Relaxed structures from a DFT study of interstitial H in amorphous In-Ga-Zn oxide (In:Ga:Zn = 1:1:4)

They can include metastable forms and reference structures, such as a clean host or a free molecule. Learned potentials proposed many of the starting structures, and made any amorphous part.

A periodic cell (Ga12HIn12O84Zn48, charge -1), relaxed in HSE06:
157
Lattice="12.4919 0 0 0 12.4919 0 0 0 12.4919" pbc="T T T"
Ga 2.479 2.073 0.045
Zn 0.653 7.11 0.033
O 3.675 10.308 0.07
O 2.707 4.688 0.201
O 2.079 0.269 0.255
O 9.637 5.904 0.305
Zn 5.489 10.851 0.342
In 7.462 6.237 0.351
Zn 3.757 6.388 0.397
O 5.361 7.403 0.407
O 5.735 0.279 0.469
O 6.449 4.468 0.483
O 11.349 0.991 0.861
O 8.562 2.185 0.937
O 9.582 9.012 0.89
O 8.451 11.81 0.989
Zn 11.564 9.703 1.384
Zn 2.788 11.276 1.423
Zn 0.486 0.309 1.507
Ga 7.35 3.329 1.634
O 3.222 2.428 1.747
O 0.858 10.857 1.839
Zn 4.9 1.204 1.935
Ga 2.98 4.235 1.944
In 9.685 0.784 2.032
O 0.355 6.79 1.95
Zn 10.134 5.228 2.053
O 7.326 7.303 2.137
Zn 5.552 8.309 2.109
O 5.788 10.235 2.191
O 3.75 5.926 2.374
Ga 8.883 8.259 2.422
Zn 7.521 11.124 2.541
O 6.029 2.573 2.666
O 8.337 4.462 2.697
O 3.638 12.417 2.818
O 9.815 6.872 3.071
O 10.72 11.794 3.061
O 0.744 1.431 3.16
In 1.925 6.675 3.229
O 1.727 4.43 3.27
O 11.628 9.18 3.255
Zn 0.15 3.255 3.494
O 11.046 4.264 3.491
Zn 11.615 7.225 3.458
O 2.182 8.742 3.539
O 8.425 9.664 3.514
Ga 0.825 9.932 3.455
Zn 2.653 1.393 3.727
Zn 7.631 5.95 3.707
Zn 4.997 11.341 3.675
O 6.696 12.336 3.824
O 9.13 1.663 3.859
O 5.098 8.2 4.039
Zn 12.082 0.151 4.104
Zn 10.185 10.309 4.13
Zn 9.319 3.53 4.173
Zn 4.721 6.302 4.175
Ga 5.74 3.254 4.355
O 6.024 5.025 4.461
O 3.954 2.849 4.724
Zn 6.869 8.868 4.681
O 0.698 11.094 4.826
Ga 7.753 0.9 4.854
O 2.919 6.325 5.043
Zn 3.502 8.906 4.962
O 7.731 7.257 5.058
Zn 2.442 4.228 5.158
O 4.005 10.821 5.338
O 11.863 6.909 5.363
O 6.965 2.459 5.496
O 0.44 3.62 5.525
O 2.29 1.04 5.732
O 9.273 4.711 5.818
O 11.673 0.639 5.904
In 11.354 4.955 5.865
Zn 2.248 11.607 5.895
O 10.391 9.97 6.028
O 6.846 10.194 6.013
O 8.703 0.047 6.196
Zn 3.941 1.77 6.399
Zn 0.624 1.872 6.356
Ga 11.276 8.261 6.589
Ga 5.372 11.027 6.594
Zn 11.904 11.153 6.618
Zn 8.592 10.64 6.712
In 8.18 6.389 6.77
O 2.896 8.504 6.757
O 5.281 0.348 6.85
Ga 2.828 6.609 6.94
Ga 10.159 0.861 6.962
Zn 8.092 3.294 6.982
O 2.762 4.665 7.021
O 9.963 2.596 7.427
O 9.802 7.533 7.518
O 1.18 11.207 7.539
O 6.988 4.843 7.652
Zn 4.957 4.54 7.895
O 4.445 6.468 7.871
O 11.967 5.006 8
O 4.537 2.602 8.139
Zn 1.29 4.139 8.116
In 1.667 9.25 8.25
O 5.041 10.217 8.24
O 10.896 12.185 8.221
Ga 5.905 1.291 8.327
O 0.517 2.21 8.296
Zn 5.258 8.224 8.294
O 7.561 1.928 8.37
O 7.182 7.574 8.398
Zn 11.311 3.209 8.642
O 1.726 7.003 8.616
H 11.763 9.183 8.664
O 8.264 10.452 8.653
Zn 0.592 0.232 8.78
Zn 3.758 11.523 9.123
In 12.148 6.711 9.286
In 8.935 8.464 9.312
O 12.349 9.001 9.419
O 2.546 0.53 9.494
Zn 6.574 10.797 9.533
Zn 3.036 2.447 9.573
In 7.037 5.804 9.601
Zn 9.612 11.671 9.591
O 5.496 12.467 9.616
O 2.315 4.318 9.779
In 3.36 6.222 9.901
O 2.449 10.264 9.952
In 8.549 2.51 10.108
O 5.171 5.023 10.118
O 4.509 8.056 10.12
O 10.273 7.086 10.21
O 8.487 4.564 10.298
O 10.696 3.115 10.477
O 9.841 10 10.701
O 12.403 12.077 10.665
O 9.334 0.664 10.837
Zn 11.803 10.197 10.922
Zn 1.872 11.89 11.038
O 6.752 2.159 11.144
Zn 10.228 5.078 11.071
O 7.586 7.304 11.061
O 12.339 5.766 11.198
Zn 5.198 0.921 11.251
Zn 5.972 8.381 11.33
Zn 3.162 9.01 11.283
In 11.47 1.409 11.394
O 3.911 2.352 11.384
Zn 1.175 4.387 11.412
O 6.752 10.193 11.418
Zn 5.492 3.663 11.472
O 2.434 7.241 11.679
O 0.855 2.536 11.817
Zn 10.346 7.711 12.069
Zn 8.636 10.34 12.21
O 12.083 8.792 12.276
Zn 7.69 0.801 12.354

A periodic cell (Ga12HIn12O84Zn48, charge -1), relaxed in r2SCAN:
157
Lattice="12.4919 0 0 0 12.4919 0 0 0 12.4919" pbc="T T T"
Ga 2.442 2.068 0.077
Zn 0.622 7.019 0.062
O 2.715 4.632 0.225
Zn 5.422 10.839 0.235
O 1.982 0.287 0.277
O 9.674 5.913 0.307
In 7.489 6.23 0.319
O 5.724 0.263 0.447
Zn 3.792 6.313 0.406
O 5.341 7.4 0.381
O 6.409 4.485 0.463
O 11.333 1.077 0.926
O 8.502 2.168 0.905
O 9.641 9.017 0.876
O 8.464 11.784 0.958
Zn 11.641 9.614 1.353
Zn 2.781 11.314 1.362
Zn 0.433 0.289 1.545
Ga 7.32 3.342 1.609
O 3.22 2.378 1.783
O 0.851 10.822 1.81
In 9.645 0.776 2.039
Zn 4.937 1.169 1.965
Ga 2.998 4.183 1.982
O 0.28 6.75 1.985
Zn 10.178 5.261 2.064
O 7.34 7.321 2.103
Zn 5.547 8.269 2.093
O 5.715 10.211 2.079
O 3.779 5.876 2.395
Ga 8.898 8.28 2.399
Zn 7.462 11.104 2.453
O 8.336 4.498 2.634
O 5.99 2.623 2.663
O 3.627 12.379 2.782
O 9.815 6.892 3.094
O 10.716 11.823 3.113
O 0.747 1.421 3.194
In 1.922 6.639 3.206
O 1.707 4.409 3.28
O 11.641 9.186 3.272
Zn 0.129 3.231 3.532
O 11.032 4.279 3.549
Zn 11.611 7.239 3.546
O 2.19 8.712 3.48
O 8.413 9.699 3.471
Ga 0.856 9.941 3.464
Zn 4.973 11.27 3.631
Zn 2.651 1.33 3.746
Zn 7.668 5.976 3.689
O 6.629 12.375 3.688
O 9.046 1.693 3.834
O 5.081 8.195 4.018
Zn 12.126 0.111 4.143
Zn 9.256 3.546 4.134
Zn 10.174 10.311 4.116
Zn 4.729 6.295 4.194
Ga 5.715 3.281 4.368
O 6.064 5.05 4.522
Zn 6.835 8.92 4.634
O 3.934 2.847 4.741
Ga 7.672 0.884 4.801
O 0.776 11.088 4.849
Zn 3.467 8.902 4.948
O 2.913 6.303 5.047
O 7.73 7.329 5.006
Zn 2.426 4.215 5.175
O 4.052 10.772 5.272
O 6.9 2.428 5.516
O 11.762 6.926 5.474
O 0.433 3.618 5.559
O 9.127 4.766 5.729
O 2.291 1.003 5.763
O 11.626 0.659 5.9
In 11.245 4.875 5.899
O 6.882 10.287 5.91
O 10.38 9.917 6.048
O 8.676 0.057 6.125
Zn 2.222 11.565 6.082
Zn 3.956 1.741 6.4
Zn 0.619 1.843 6.364
Ga 10.977 8.191 6.595
Ga 5.359 10.982 6.583
In 7.951 6.377 6.726
O 2.687 8.502 6.687
Zn 11.683 11.239 6.73
Zn 8.55 10.694 6.753
O 5.313 0.332 6.866
Ga 10.071 0.976 6.898
Zn 8.074 3.334 6.924
Ga 2.786 6.627 6.949
O 2.79 4.654 7.045
O 10.042 2.766 7.221
O 9.612 7.413 7.509
H 3.139 11.086 7.513
O 0.856 11.225 7.626
O 6.888 4.79 7.671
Zn 4.845 4.539 7.886
O 4.419 6.515 7.86
O 11.954 4.975 7.989
Zn 1.288 4.117 8.112
O 12.033 8.536 8.096
O 4.543 2.569 8.162
In 1.517 9.283 8.219
O 5.239 10.146 8.247
O 10.72 12.342 8.223
Ga 5.996 1.334 8.306
O 7.684 1.931 8.329
O 0.522 2.197 8.311
Zn 5.229 8.226 8.329
O 7.116 7.547 8.413
Zn 11.3 3.171 8.636
O 1.737 6.974 8.667
O 8.315 10.425 8.674
Zn 3.828 11.84 8.741
Zn 0.545 0.256 8.86
In 12.136 6.696 9.225
In 8.932 8.44 9.317
Zn 6.596 10.782 9.54
O 2.536 0.488 9.601
Zn 3.014 2.429 9.607
In 7 5.786 9.615
O 5.524 12.489 9.57
Zn 9.636 11.671 9.652
O 2.309 4.289 9.781
In 3.325 6.237 9.938
O 5.117 5.04 10.14
O 4.377 8.153 10.143
In 8.527 2.525 10.167
O 10.292 7.086 10.205
O 1.513 9.928 10.233
O 8.471 4.593 10.371
O 10.668 3.103 10.452
O 10.014 9.987 10.676
O 12.365 12.139 10.669
Zn 12.028 10.139 10.836
O 9.269 0.651 10.901
O 7.564 7.347 11.043
O 6.681 2.168 11.092
Zn 10.262 5.082 11.063
Zn 1.913 11.787 11.077
Zn 5.151 0.89 11.225
O 12.321 5.73 11.175
Zn 5.912 8.401 11.301
Zn 2.933 8.991 11.276
In 11.465 1.418 11.43
O 3.882 2.333 11.412
Zn 1.18 4.385 11.414
O 6.794 10.188 11.416
Zn 5.422 3.657 11.486
O 0.828 2.559 11.831
O 2.414 7.178 11.766
Zn 10.371 7.708 12.055
O 12.12 8.71 12.219
Zn 8.73 10.344 12.161
Zn 7.655 0.762 12.322
O 3.546 10.531 12.251

A periodic cell (Ga12HIn12O84Zn48, charge -1), relaxed in HSE06:
157
Lattice="12.4919 0 0 0 12.4919 0 0 0 12.4919" pbc="T T T"
Ga 2.44 2.074 0.073
Zn 0.628 7.026 0.056
O 2.704 4.649 0.228
Zn 5.421 10.844 0.236
O 1.978 0.297 0.277
O 9.654 5.904 0.297
In 7.478 6.235 0.337
O 5.727 0.266 0.435
Zn 3.779 6.335 0.415
O 5.34 7.405 0.399
O 6.438 4.48 0.458
O 11.319 1.05 0.91
O 8.507 2.161 0.922
O 9.63 9.004 0.874
O 8.466 11.779 0.97
Zn 11.642 9.603 1.35
Zn 2.771 11.319 1.358
Zn 0.43 0.299 1.547
Ga 7.329 3.337 1.614
O 3.215 2.397 1.771
O 0.85 10.826 1.816
Zn 4.924 1.183 1.939
In 9.647 0.768 2.039
Ga 2.981 4.196 1.974
O 0.309 6.765 1.994
Zn 10.155 5.256 2.061
O 7.339 7.314 2.111
Zn 5.551 8.282 2.107
O 5.711 10.219 2.082
O 3.764 5.883 2.395
Ga 8.895 8.272 2.396
Zn 7.461 11.097 2.465
O 8.335 4.488 2.647
O 5.993 2.617 2.654
O 3.629 12.393 2.775
O 9.819 6.893 3.081
O 10.71 11.835 3.126
O 0.736 1.426 3.196
In 1.934 6.65 3.212
O 1.712 4.42 3.283
O 11.642 9.189 3.265
Zn 0.136 3.248 3.533
O 11.036 4.287 3.544
Zn 11.608 7.244 3.533
O 2.18 8.716 3.491
O 8.417 9.682 3.472
Ga 0.85 9.945 3.464
Zn 4.974 11.295 3.634
Zn 2.641 1.329 3.745
Zn 7.646 5.965 3.691
O 6.644 12.367 3.704
O 9.053 1.692 3.825
O 5.085 8.194 4.031
Zn 9.277 3.544 4.138
Zn 10.175 10.309 4.111
Zn 12.123 0.115 4.156
Zn 4.719 6.297 4.197
Ga 5.714 3.27 4.356
O 6.044 5.036 4.495
O 3.936 2.846 4.74
Zn 6.851 8.9 4.656
Ga 7.686 0.889 4.795
O 0.772 11.087 4.845
O 2.906 6.31 5.05
O 7.719 7.296 5.026
Zn 3.463 8.906 4.952
Zn 2.431 4.225 5.175
O 4.054 10.772 5.272
O 6.902 2.426 5.503
O 11.76 6.937 5.468
O 0.425 3.634 5.561
O 2.284 1.009 5.764
O 9.162 4.758 5.751
O 11.622 0.667 5.91
In 11.262 4.902 5.892
O 6.88 10.283 5.914
O 10.39 9.917 6.046
O 8.676 0.061 6.124
Zn 2.219 11.572 6.079
Zn 3.955 1.741 6.393
Zn 0.612 1.857 6.363
Ga 10.987 8.2 6.593
Ga 5.355 10.97 6.585
In 7.984 6.365 6.739
O 2.671 8.498 6.692
Zn 11.685 11.247 6.736
Zn 8.546 10.701 6.76
O 5.286 0.318 6.883
Ga 10.068 0.966 6.907
Zn 8.065 3.324 6.935
O 2.785 4.665 7.044
Ga 2.784 6.63 6.955
O 10.014 2.738 7.26
O 9.616 7.434 7.498
H 3.147 11.036 7.526
O 0.863 11.223 7.626
O 6.894 4.801 7.662
Zn 4.852 4.547 7.891
O 4.413 6.517 7.863
O 11.949 4.986 7.987
Zn 1.286 4.134 8.115
O 12.046 8.522 8.091
O 4.54 2.57 8.158
In 1.513 9.287 8.213
O 5.252 10.133 8.241
O 10.705 12.318 8.214
Ga 5.979 1.325 8.305
O 7.656 1.926 8.334
O 0.525 2.207 8.307
Zn 5.253 8.213 8.343
O 7.14 7.527 8.428
Zn 11.299 3.176 8.633
O 1.736 6.968 8.671
O 8.314 10.409 8.679
Zn 3.825 11.847 8.735
Zn 0.568 0.261 8.861
In 12.14 6.695 9.226
In 8.942 8.439 9.302
Zn 6.59 10.775 9.542
O 2.54 0.493 9.607
Zn 3.025 2.439 9.61
In 7.013 5.771 9.616
O 5.521 12.489 9.573
Zn 9.635 11.665 9.655
O 2.313 4.3 9.78
In 3.328 6.244 9.929
In 8.529 2.508 10.149
O 5.125 5.051 10.135
O 4.385 8.142 10.147
O 10.293 7.094 10.188
O 1.511 9.928 10.219
O 8.497 4.569 10.297
O 10.67 3.079 10.454
O 10.01 9.982 10.677
O 12.363 12.152 10.665
Zn 12.026 10.139 10.829
O 9.256 0.648 10.893
O 6.695 2.179 11.093
Zn 10.25 5.075 11.057
O 7.556 7.308 11.055
Zn 1.909 11.793 11.079
Zn 5.163 0.911 11.22
O 12.317 5.736 11.166
Zn 5.919 8.379 11.309
Zn 2.938 8.997 11.259
In 11.47 1.42 11.433
O 3.882 2.342 11.415
Zn 1.181 4.389 11.409
O 6.787 10.173 11.417
Zn 5.437 3.666 11.478
O 0.823 2.567 11.848
O 2.419 7.181 11.752
Zn 10.359 7.705 12.042
O 12.111 8.708 12.216
Zn 8.723 10.337 12.167
Zn 7.665 0.767 12.329
O 3.542 10.533 12.251

A periodic cell (Ga12HIn12O84Zn48, charge -1), relaxed in r2SCAN:
157
Lattice="12.4919 0 0 0 12.4919 0 0 0 12.4919" pbc="T T T"
Ga 2.466 2.03 0.1
O 2.996 4.676 0.091
O 1.874 0.3 0.257
Zn 5.408 10.768 0.271
O 5.661 0.236 0.398
O 9.983 5.893 0.354
Zn 3.727 6.512 0.442
O 4.849 8.019 0.446
O 6.325 4.537 0.477
In 7.871 5.945 0.512
O 11.284 0.916 0.81
O 8.457 2.15 0.806
O 9.657 8.967 0.904
O 8.477 11.782 1.072
Zn 11.665 9.392 1.359
Zn 2.738 11.329 1.351
Ga 7.238 3.299 1.533
Zn 0.343 0.151 1.573
O 3.281 2.424 1.74
O 0.23 6.489 1.702
O 0.855 10.742 1.814
Zn 4.899 1.17 1.903
Ga 3.046 4.254 1.885
In 9.634 0.833 2.027
O 7.317 7.338 2.037
Zn 10.971 5.649 2.081
Zn 5.549 8.351 2.159
O 5.737 10.306 2.151
O 8.237 4.596 2.424
O 3.647 5.974 2.358
Ga 8.886 8.262 2.434
Zn 7.491 11.111 2.567
O 6.038 2.508 2.677
O 3.605 12.4 2.752
O 0.779 1.35 3.126
O 9.863 6.891 3.146
O 1.735 4.316 3.178
O 10.667 11.925 3.19
In 1.615 6.524 3.253
O 11.559 9.164 3.274
O 2.069 8.593 3.446
Zn 0.186 3.154 3.467
O 11.099 4.212 3.491
Ga 0.786 9.865 3.47
O 8.424 9.666 3.553
Zn 4.953 11.34 3.644
Zn 2.674 1.387 3.714
Zn 7.626 5.972 3.669
O 8.979 1.825 3.766
Zn 9.254 3.716 3.856
O 6.673 12.298 3.89
Zn 4.66 6.314 4.067
O 5.096 8.229 4.067
Zn 12.134 0.149 4.155
Zn 10.163 10.396 4.194
Ga 5.702 3.285 4.329
O 6.003 5.056 4.396
Zn 11.045 7.593 4.44
O 3.93 2.821 4.689
Zn 6.846 8.92 4.723
Ga 7.688 0.996 4.82
O 0.68 11.041 4.837
O 0.049 6.248 4.876
Zn 3.404 8.842 4.857
O 2.921 6.241 4.982
O 7.714 7.292 5.02
Zn 2.456 4.206 5.13
O 3.959 10.761 5.244
O 0.544 3.461 5.505
O 6.843 2.484 5.558
O 9.151 4.789 5.647
H 0.427 6.775 5.596
O 2.366 0.952 5.733
In 11.259 4.545 5.832
O 11.732 0.673 5.938
Zn 2.241 11.523 5.894
O 8.681 0.202 6.179
O 6.798 10.132 6.174
O 10.3 10.265 6.188
Zn 0.764 1.798 6.442
Zn 3.998 1.763 6.375
O 2.46 8.431 6.501
Ga 10.905 8.462 6.617
Ga 5.26 10.971 6.572
Zn 11.885 11.28 6.726
In 8.019 6.455 6.789
Zn 8.472 10.848 6.808
O 5.289 0.303 6.87
Ga 10.168 0.998 6.898
Zn 8.127 3.395 6.887
Ga 2.852 6.608 6.86
O 2.865 4.646 7.015
O 10.178 2.82 7.12
O 9.596 7.579 7.567
O 1.165 11.221 7.559
O 7.004 4.869 7.732
O 4.451 6.617 7.811
Zn 4.931 4.6 7.929
O 11.963 4.948 7.903
O 4.596 2.588 8.114
Zn 1.333 4.212 8.088
O 4.503 10.141 8.052
Ga 6.042 1.35 8.245
O 12.006 8.672 8.175
In 1.587 9.2 8.213
O 7.708 2.032 8.319
O 10.899 12.473 8.289
O 0.657 2.212 8.383
Zn 5.296 8.345 8.409
O 1.72 6.944 8.58
O 7.128 7.601 8.581
Zn 11.362 3.121 8.654
O 8.339 10.515 8.722
Zn 0.655 0.219 8.829
Zn 3.921 11.673 8.958
In 12.068 6.723 9.11
In 8.944 8.557 9.343
O 2.635 0.399 9.537
Zn 3.054 2.416 9.494
O 5.638 0.017 9.556
Zn 9.842 11.671 9.639
O 2.399 4.3 9.714
In 7.109 5.77 9.744
In 3.383 6.295 9.849
O 5.151 5.064 10.041
Zn 7.152 11.373 10.01
O 10.253 7.102 10.181
O 4.491 8.159 10.182
O 1.594 9.882 10.209
In 8.444 2.438 10.27
O 10.621 2.769 10.397
O 8.596 4.531 10.489
O 12.464 12.12 10.626
O 8.55 0.274 10.694
O 10.082 10.029 10.724
Zn 12.123 10.078 10.793
O 12.332 5.616 10.969
O 6.559 2.339 11.124
Zn 10.377 5.054 11.06
Zn 2.016 11.714 11.081
Zn 5.169 0.974 11.177
O 3.798 2.299 11.341
O 7.55 7.158 11.315
Zn 3.074 8.972 11.34
In 11.839 1.466 11.444
Zn 1.386 4.488 11.367
Zn 6.023 8.332 11.429
Zn 5.227 3.782 11.523
O 6.887 10.161 11.54
O 2.374 7.154 11.595
O 0.885 2.747 11.999
Zn 10.36 7.714 12.016
O 12.141 8.662 12.164
O 3.516 10.657 12.181
Zn 8.804 10.363 12.262
Zn 7.546 0.663 12.408
Zn 0.613 6.951 12.37

A periodic cell (Ga12HIn12O84Zn48, charge -1), relaxed in HSE06:
157
Lattice="12.4919 0 0 0 12.4919 0 0 0 12.4919" pbc="T T T"
Ga 2.476 2.052 0.082
O 2.922 4.686 0.11
O 1.892 0.319 0.258
Zn 5.41 10.782 0.27
O 5.668 0.249 0.387
O 9.951 5.911 0.353
O 6.362 4.516 0.473
Zn 3.687 6.52 0.454
O 4.842 8.006 0.456
In 7.853 5.958 0.562
O 11.288 0.906 0.807
O 8.471 2.146 0.831
O 9.641 8.982 0.907
O 8.477 11.787 1.08
Zn 2.737 11.34 1.35
Zn 11.643 9.434 1.357
Zn 0.366 0.18 1.573
Ga 7.257 3.291 1.552
O 3.274 2.44 1.726
O 0.244 6.467 1.704
O 0.856 10.757 1.821
Zn 4.891 1.185 1.885
Ga 3.012 4.26 1.888
In 9.645 0.822 2.024
Zn 10.971 5.654 2.074
O 7.312 7.348 2.06
Zn 5.538 8.367 2.162
O 5.731 10.316 2.15
O 8.231 4.599 2.444
O 3.619 5.972 2.363
Ga 8.886 8.268 2.437
Zn 7.487 11.11 2.575
O 6.036 2.511 2.673
O 3.611 12.414 2.749
O 0.772 1.353 3.141
O 9.861 6.899 3.131
O 1.734 4.317 3.202
O 10.665 11.925 3.193
In 1.605 6.521 3.265
O 11.558 9.167 3.264
Zn 0.187 3.162 3.483
O 11.1 4.214 3.487
O 2.049 8.583 3.459
Ga 0.78 9.863 3.465
O 8.424 9.662 3.556
Zn 4.955 11.359 3.647
Zn 2.67 1.384 3.719
Zn 7.606 5.972 3.687
O 8.984 1.82 3.75
Zn 9.27 3.712 3.855
O 6.678 12.305 3.892
Zn 4.639 6.316 4.065
O 5.092 8.226 4.07
Zn 12.136 0.134 4.162
Zn 10.167 10.393 4.195
Ga 5.698 3.282 4.322
O 5.979 5.052 4.376
Zn 11.05 7.583 4.425
O 3.932 2.82 4.695
Zn 6.849 8.902 4.734
Ga 7.698 1.002 4.808
O 0.683 11.031 4.832
O 0.046 6.237 4.883
Zn 3.395 8.838 4.861
O 2.909 6.255 4.994
O 7.708 7.276 5.049
Zn 2.455 4.214 5.14
O 3.96 10.76 5.244
O 6.85 2.486 5.54
O 0.531 3.467 5.521
H 0.408 6.773 5.596
O 2.366 0.95 5.736
O 9.173 4.79 5.66
In 11.261 4.543 5.847
O 11.733 0.668 5.939
Zn 2.234 11.522 5.891
O 8.685 0.21 6.168
O 6.801 10.147 6.154
O 10.303 10.26 6.19
Zn 0.759 1.796 6.436
Zn 4.001 1.756 6.372
O 2.479 8.436 6.529
Ga 10.91 8.46 6.61
Ga 5.261 10.961 6.567
Zn 11.876 11.288 6.747
In 8.045 6.447 6.803
Zn 8.472 10.856 6.8
O 5.27 0.29 6.887
Ga 10.17 0.995 6.892
Zn 8.122 3.395 6.887
Ga 2.851 6.611 6.873
O 2.86 4.655 7.018
O 10.182 2.81 7.117
O 9.6 7.583 7.564
O 1.167 11.21 7.564
O 7.009 4.882 7.723
O 4.445 6.613 7.825
Zn 4.941 4.606 7.935
O 11.957 4.946 7.915
O 4.599 2.587 8.113
Zn 1.331 4.218 8.09
O 4.539 10.14 8.058
Ga 6.037 1.347 8.24
O 12.008 8.652 8.174
In 1.571 9.191 8.213
O 7.699 2.023 8.304
O 10.887 12.46 8.277
O 0.673 2.206 8.375
Zn 5.304 8.331 8.424
Zn 11.368 3.097 8.65
O 1.715 6.938 8.582
O 7.15 7.594 8.606
O 8.335 10.509 8.714
Zn 0.69 0.215 8.839
Zn 3.95 11.679 8.951
In 12.068 6.718 9.107
In 8.959 8.57 9.315
Zn 3.065 2.427 9.499
O 5.65 0.026 9.559
O 2.657 0.393 9.55
Zn 9.83 11.67 9.631
O 2.399 4.313 9.716
In 7.124 5.762 9.745
In 3.381 6.293 9.849
O 5.164 5.071 10.039
Zn 7.149 11.36 10.01
In 8.464 2.419 10.229
O 10.252 7.131 10.176
O 4.492 8.14 10.189
O 1.597 9.875 10.196
O 10.615 2.673 10.366
O 8.644 4.51 10.362
O 12.476 12.117 10.627
O 8.539 0.258 10.69
O 10.076 10.027 10.716
Zn 12.126 10.076 10.791
Zn 10.337 5.125 11.046
O 12.31 5.632 10.965
O 6.602 2.336 11.114
Zn 2.025 11.714 11.088
Zn 5.188 0.994 11.172
O 3.821 2.323 11.341
O 7.523 7.101 11.344
Zn 3.077 8.971 11.327
In 11.84 1.445 11.449
Zn 1.355 4.485 11.354
Zn 6.021 8.306 11.443
Zn 5.287 3.778 11.499
O 6.877 10.147 11.538
O 2.367 7.154 11.585
O 0.888 2.724 11.958
Zn 10.344 7.741 12.015
O 12.13 8.675 12.177
O 3.513 10.654 12.185
Zn 8.79 10.373 12.257
Zn 7.562 0.679 12.411
Zn 0.606 6.967 12.374
